Relaxed structures: Pnma CaH2(001) on F-43m ZnTe(110)

5 cells of CaH2(001) on 4 of ZnTe(110), with [100] along [001]; the film is strained by +3.4% and −2.8% in the plane and +0.4% along its normal. The learned potential PET-MAD placed the film on the substrate, for up to three pairs of terminations. DFT then relaxed up to 6 Å on each side of the interface, with the rest of the substrate held and the rest of the film rigid, and the same atoms of each slab alone.

The interface (60 Ca, 120 H, 36 Te and 36 Zn atoms), relaxed in r2SCAN+rVV10:
252
Lattice="0 6.0853 0 -17.2119 0 0 0 0 51.84" pbc="T T F"
Te -15.064 4.4 6.766
Te -10.761 4.4 6.766
Te -6.458 4.4 6.766
Te -2.155 4.4 6.766
Zn -12.914 5.62 7.494
Zn -8.611 5.62 7.494
Zn -4.308 5.62 7.494
Zn -0.005 5.62 7.494
Zn -15.062 3.059 9.026
Zn -10.759 3.059 9.026
Zn -6.456 3.059 9.026
Zn -2.153 3.059 9.026
Te -12.912 1.528 9.131
Te -8.609 1.528 9.131
Te -4.306 1.528 9.131
Te -0.003 1.528 9.131
Te -15.06 4.547 11.235
Te -10.757 4.547 11.235
Te -6.454 4.547 11.235
Te -2.151 4.547 11.235
Zn -12.908 6.075 11.278
Zn -8.605 6.075 11.278
Zn -4.302 6.075 11.278
Zn 0.001 6.075 11.278
Te -12.909 1.521 13.401
Te -8.606 1.521 13.401
Te -4.303 1.521 13.401
Te 0 1.521 13.401
Zn -15.06 3.043 13.401
Zn -10.758 3.043 13.401
Zn -6.455 3.043 13.401
Zn -2.151 3.043 13.401
Zn -12.909 0 15.552
Zn -8.606 0 15.552
Zn -4.303 0 15.552
Zn 0 0 15.552
Te -15.06 4.564 15.552
Te -10.758 4.564 15.552
Te -6.455 4.564 15.552
Te -2.151 4.564 15.552
Te -12.909 1.521 17.704
Te -8.606 1.521 17.704
Te -4.303 1.521 17.704
Te 0 1.521 17.704
Zn -15.06 3.043 17.704
Zn -10.758 3.043 17.704
Zn -6.455 3.043 17.704
Zn -2.151 3.043 17.704
Te -15.085 4.585 19.812
Te -10.762 4.575 19.8
Te -6.439 4.585 19.811
Zn -4.28 0.028 19.892
Zn -0.032 0.029 19.892
Te -2.156 4.564 19.854
Zn -12.924 6.075 19.853
Zn -8.6 6.075 19.853
Zn -15.091 3.025 21.903
Zn -10.765 2.997 21.872
Zn -6.439 3.027 21.902
Te -12.928 1.489 22.016
Te -8.601 1.489 22.014
Te -4.288 1.532 22.073
Te -0.031 1.531 22.075
Zn -2.16 3.121 22.057
Te -10.767 4.45 24.028
Te -15.059 4.473 24.07
Te -6.482 4.475 24.07
Te -2.167 4.697 24.181
Zn -12.882 6.03 24.195
Zn -8.66 6.034 24.194
Zn -17.077 0.069 24.345
Zn -4.469 0.074 24.344
H -16.44 1.077 25.542
H -5.118 1.081 25.535
H -12.684 0.916 25.589
H -8.874 0.918 25.585
H -2.179 1.344 26.123
Ca -3.83 2.8 26.334
Ca -0.526 2.798 26.333
Ca -14.287 2.535 26.37
Ca -10.786 2.458 26.393
Ca -7.286 2.541 26.363
H -4.005 4.956 26.731
H -0.349 4.953 26.732
H -14.178 4.715 26.868
H -10.788 4.655 26.914
H -7.396 4.717 26.864
H -12.52 2.988 27.567
H -9.051 2.989 27.566
H -15.957 3.104 27.58
H -5.616 3.105 27.577
H -2.178 3.403 27.642
Ca -2.178 5.698 27.672
Ca -12.498 5.305 27.988
Ca -9.074 5.306 27.986
Ca -15.923 5.374 27.985
Ca -5.648 5.375 27.981
H -10.786 1.026 28.243
H -14.247 1.07 28.231
H -7.324 1.071 28.226
H -3.939 1.254 28.291
H -0.419 1.252 28.292
H -10.787 4.04 29.401
H -14.186 4.068 29.39
H -7.388 4.069 29.388
H -4.042 4.092 29.402
H -0.319 4.093 29.404
Ca -15.976 2.339 29.742
Ca -5.599 2.339 29.739
Ca -2.181 2.437 29.699
Ca -12.52 2.309 29.76
Ca -9.054 2.309 29.759
H -12.505 0.037 30.041
H -9.069 0.037 30.04
H -2.181 0.029 29.952
H -15.935 0.06 30.056
H -5.638 0.06 30.054
H -14.232 1.723 31.002
H -10.787 1.716 30.998
H -7.342 1.723 31.001
H -3.881 1.74 31.007
H -0.482 1.74 31.007
Ca -14.229 5.524 31.31
Ca -10.787 5.524 31.31
Ca -7.344 5.524 31.31
Ca -3.902 5.524 31.31
Ca -0.46 5.524 31.31
H -15.951 3.745 31.698
H -12.508 3.745 31.698
H -9.066 3.745 31.698
H -5.624 3.745 31.698
H -2.181 3.745 31.698
H -15.951 0.702 32.741
H -12.508 0.702 32.741
H -9.066 0.702 32.741
H -5.623 0.702 32.741
H -2.181 0.702 32.741
Ca -14.229 2.481 33.129
Ca -10.787 2.481 33.129
Ca -7.344 2.481 33.129
Ca -3.902 2.481 33.129
Ca -0.459 2.481 33.129
H -14.229 4.782 33.426
H -10.787 4.782 33.426
H -7.345 4.782 33.426
H -3.902 4.782 33.426
H -0.46 4.782 33.426
H -15.95 3.074 34.408
H -12.508 3.074 34.408
H -9.066 3.074 34.408
H -5.623 3.074 34.408
H -2.181 3.074 34.408
Ca -15.95 5.374 34.705
Ca -12.508 5.374 34.705
Ca -9.066 5.374 34.705
Ca -5.623 5.374 34.705
Ca -2.181 5.374 34.705
H -14.23 1.069 35.094
H -10.787 1.069 35.094
H -7.345 1.069 35.094
H -3.903 1.069 35.094
H -0.46 1.069 35.094
H -14.229 4.112 36.135
H -10.787 4.112 36.135
H -7.344 4.112 36.135
H -3.902 4.112 36.135
H -0.46 4.112 36.135
Ca -15.95 2.331 36.524
Ca -12.508 2.331 36.524
Ca -9.066 2.331 36.524
Ca -5.623 2.331 36.524
Ca -2.181 2.331 36.524
H -15.95 0.032 36.821
H -12.508 0.032 36.821
H -9.066 0.032 36.821
H -5.623 0.032 36.821
H -2.181 0.032 36.821
H -14.229 1.739 37.803
H -10.787 1.739 37.803
H -7.345 1.739 37.803
H -3.902 1.739 37.803
H -0.46 1.739 37.803
Ca -14.229 5.524 38.1
Ca -10.787 5.524 38.1
Ca -7.344 5.524 38.1
Ca -3.902 5.524 38.1
Ca -0.46 5.524 38.1
H -15.951 3.745 38.488
H -12.508 3.745 38.488
H -9.066 3.745 38.488
H -5.624 3.745 38.488
H -2.181 3.745 38.488
H -15.951 0.702 39.531
H -12.508 0.702 39.531
H -9.066 0.702 39.531
H -5.623 0.702 39.531
H -2.181 0.702 39.531
Ca -14.229 2.481 39.919
Ca -10.787 2.481 39.919
Ca -7.344 2.481 39.919
Ca -3.902 2.481 39.919
Ca -0.459 2.481 39.919
H -14.229 4.782 40.216
H -10.787 4.782 40.216
H -7.345 4.782 40.216
H -3.902 4.782 40.216
H -0.46 4.782 40.216
H -15.95 3.073 41.175
H -12.508 3.073 41.175
H -9.065 3.073 41.175
H -5.623 3.073 41.175
H -2.18 3.073 41.175
Ca -15.951 5.383 41.442
Ca -12.508 5.383 41.442
Ca -9.066 5.383 41.442
Ca -5.624 5.383 41.442
Ca -2.181 5.383 41.442
H -14.229 1.064 41.858
H -10.786 1.064 41.858
H -7.344 1.064 41.858
H -3.902 1.064 41.858
H -0.459 1.064 41.858
H -14.232 4.108 42.801
H -10.789 4.108 42.801
H -7.347 4.108 42.801
H -3.905 4.108 42.801
H -0.462 4.108 42.801
Ca -15.951 2.368 43.371
Ca -12.509 2.368 43.371
Ca -9.067 2.368 43.371
Ca -5.624 2.368 43.371
Ca -2.182 2.368 43.371
H -15.95 0.096 43.487
H -12.508 0.096 43.487
H -9.066 0.096 43.487
H -5.623 0.096 43.487
H -2.181 0.096 43.487
Ca -14.228 5.47 44.639
Ca -10.785 5.47 44.639
Ca -7.343 5.47 44.639
Ca -3.901 5.47 44.639
Ca -0.458 5.47 44.639
H -14.232 1.638 44.658
H -10.79 1.638 44.658
H -7.348 1.638 44.658
H -3.905 1.638 44.658
H -0.463 1.638 44.658
H -15.948 4.163 45.107
H -12.505 4.163 45.107
H -9.063 4.163 45.107
H -5.62 4.163 45.107
H -2.178 4.163 45.107

The strained slab of Pnma CaH2(001) alone (60 Ca and 120 H atoms), relaxed in r2SCAN+rVV10:
180
Lattice="0 6.0853 0 -17.2119 0 0 0 0 32" pbc="T T F"
H -15.952 1.085 6.512
H -12.51 1.085 6.512
H -9.068 1.085 6.512
H -5.625 1.086 6.513
H -2.183 1.085 6.512
H -14.232 4.664 6.933
H -10.79 4.664 6.933
H -7.347 4.664 6.933
H -3.905 4.664 6.933
H -0.462 4.664 6.933
Ca -14.231 2.408 6.974
Ca -10.789 2.408 6.974
Ca -7.347 2.409 6.974
Ca -3.904 2.409 6.974
Ca -0.462 2.408 6.974
H -15.952 3.113 8.113
H -12.51 3.113 8.113
H -9.068 3.113 8.113
H -5.625 3.113 8.113
H -2.183 3.113 8.113
Ca -15.953 5.388 8.235
Ca -12.51 5.388 8.235
Ca -9.068 5.388 8.235
Ca -5.626 5.388 8.235
Ca -2.183 5.388 8.235
H -14.232 1.048 8.793
H -10.789 1.048 8.793
H -7.347 1.048 8.793
H -3.904 1.048 8.793
H -0.462 1.048 8.793
H -14.232 4.083 9.725
H -10.789 4.083 9.725
H -7.347 4.083 9.726
H -3.904 4.083 9.725
H -0.462 4.083 9.725
Ca -15.953 2.318 10.182
Ca -12.51 2.318 10.182
Ca -9.068 2.318 10.182
Ca -5.626 2.318 10.182
Ca -2.183 2.318 10.182
H -15.952 0.008 10.415
H -12.51 0.008 10.415
H -9.068 0.008 10.415
H -5.625 0.008 10.415
H -2.183 0.008 10.415
H -14.232 1.713 11.418
H -10.789 1.713 11.418
H -7.347 1.713 11.418
H -3.904 1.713 11.418
H -0.462 1.713 11.418
Ca -14.231 5.509 11.685
Ca -10.789 5.509 11.685
Ca -7.346 5.509 11.685
Ca -3.904 5.509 11.685
Ca -0.462 5.509 11.685
H -15.953 3.73 12.073
H -12.511 3.73 12.073
H -9.068 3.73 12.073
H -5.626 3.73 12.073
H -2.183 3.73 12.073
H -15.953 0.686 13.116
H -12.51 0.686 13.116
H -9.068 0.686 13.116
H -5.626 0.686 13.116
H -2.183 0.686 13.116
Ca -14.231 2.466 13.504
Ca -10.789 2.466 13.504
Ca -7.346 2.466 13.504
Ca -3.904 2.466 13.504
Ca -0.462 2.466 13.504
H -14.232 4.766 13.802
H -10.789 4.766 13.802
H -7.347 4.766 13.802
H -3.904 4.766 13.802
H -0.462 4.766 13.802
H -15.952 3.059 14.784
H -12.51 3.059 14.784
H -9.068 3.059 14.784
H -5.625 3.059 14.784
H -2.183 3.059 14.784
Ca -15.953 5.359 15.081
Ca -12.51 5.359 15.081
Ca -9.068 5.359 15.081
Ca -5.625 5.359 15.081
Ca -2.183 5.359 15.081
H -14.232 1.054 15.469
H -10.789 1.054 15.469
H -7.347 1.054 15.469
H -3.905 1.054 15.469
H -0.462 1.054 15.469
H -14.231 4.097 16.511
H -10.789 4.097 16.511
H -7.346 4.097 16.511
H -3.904 4.097 16.511
H -0.462 4.097 16.511
Ca -15.952 2.316 16.899
Ca -12.51 2.316 16.899
Ca -9.068 2.316 16.899
Ca -5.625 2.316 16.899
Ca -2.183 2.316 16.899
H -15.953 0.016 17.197
H -12.51 0.016 17.197
H -9.068 0.016 17.197
H -5.625 0.016 17.197
H -2.183 0.016 17.197
H -14.231 1.724 18.179
H -10.789 1.724 18.179
H -7.347 1.724 18.179
H -3.904 1.724 18.179
H -0.462 1.724 18.179
Ca -14.231 5.509 18.476
Ca -10.789 5.509 18.476
Ca -7.346 5.509 18.476
Ca -3.904 5.509 18.476
Ca -0.462 5.509 18.476
H -15.953 3.73 18.863
H -12.511 3.73 18.863
H -9.068 3.73 18.863
H -5.626 3.73 18.863
H -2.183 3.73 18.863
H -15.953 0.686 19.906
H -12.51 0.686 19.906
H -9.068 0.686 19.906
H -5.626 0.686 19.906
H -2.183 0.686 19.906
Ca -14.231 2.466 20.295
Ca -10.789 2.466 20.295
Ca -7.346 2.466 20.295
Ca -3.904 2.466 20.295
Ca -0.462 2.466 20.295
H -14.232 4.766 20.592
H -10.789 4.766 20.592
H -7.347 4.766 20.592
H -3.904 4.766 20.592
H -0.462 4.766 20.592
H -15.952 3.058 21.551
H -12.51 3.058 21.551
H -9.067 3.058 21.551
H -5.625 3.058 21.551
H -2.183 3.058 21.551
Ca -15.953 5.368 21.817
Ca -12.511 5.368 21.817
Ca -9.068 5.368 21.817
Ca -5.626 5.368 21.817
Ca -2.183 5.368 21.817
H -14.231 1.049 22.234
H -10.788 1.049 22.234
H -7.346 1.049 22.234
H -3.904 1.049 22.234
H -0.461 1.049 22.234
H -14.234 4.093 23.177
H -10.791 4.093 23.177
H -7.349 4.093 23.177
H -3.907 4.093 23.177
H -0.464 4.093 23.177
Ca -15.954 2.353 23.747
Ca -12.511 2.353 23.747
Ca -9.069 2.353 23.747
Ca -5.627 2.353 23.747
Ca -2.184 2.353 23.747
H -15.952 0.081 23.862
H -12.51 0.081 23.862
H -9.068 0.081 23.862
H -5.625 0.081 23.862
H -2.183 0.081 23.862
H -14.234 1.623 25.034
H -10.792 1.623 25.034
H -7.35 1.623 25.034
H -3.907 1.623 25.034
H -0.465 1.623 25.034
Ca -14.23 5.455 25.014
Ca -10.787 5.455 25.014
Ca -7.345 5.455 25.014
Ca -3.903 5.455 25.014
Ca -0.46 5.455 25.014
H -15.95 4.148 25.483
H -12.507 4.148 25.483
H -9.065 4.148 25.483
H -5.622 4.148 25.483
H -2.18 4.148 25.483
